Relaxed crystal structures

Ho2CF2 (P-3m1), relaxed in r2SCAN:
{"group": "P-3m1", "cell": {"a": 3.635, "c": 6.275}, "sites": [["Ho", "2d", "1/3", "2/3", 0.2133], ["C", "1a", 0, 0, 0], ["F", "2d", "1/3", "2/3", 0.6129]]}

HoOF (R-3m), relaxed in r2SCAN:
{"group": "R-3m", "cell": {"a": 3.77, "c": 18.778}, "sites": [["Ho", "6c", 0, 0, 0.2413], ["O", "6c", 0, 0, 0.1214], ["F", "6c", 0, 0, 0.3696]]}

HoSF (P4/nmm), relaxed in r2SCAN:
{"group": "P4/nmm", "origin": 2, "cell": {"a": 3.748, "c": 6.785}, "sites": [["Ho", "2c", 0.25, 0.25, 0.2269], ["S", "2c", 0.25, 0.25, 0.6453], ["F", "2a", 0.75, 0.25, 0]]}

PaCF (P63mc), relaxed in r2SCAN:
{"group": "P6_3mc", "cell": {"a": 3.872, "c": 13.702}, "sites": [["Pa", "2a", 0, 0, 0.0901], ["Pa", "2b", "1/3", "2/3", 0.8017], ["C", "2b", "1/3", "2/3", 0.6309], ["C", "2a", 0, 0, 0.2567], ["F", "2b", "1/3", "2/3", -0.007], ["F", "2b", "1/3", "2/3", 0.3837]]}

HoScCF2 (P3m1), relaxed in r2SCAN:
{"group": "P3m1", "cell": {"a": 3.502, "c": 6.193}, "sites": [["C", "1a", 0, 0, 0], ["Ho", "1b", "1/3", "2/3", 0.2182], ["F", "1c", "2/3", "1/3", 0.4024], ["F", "1b", "1/3", "2/3", 0.6389], ["Sc", "1c", "2/3", "1/3", 0.7996]]}
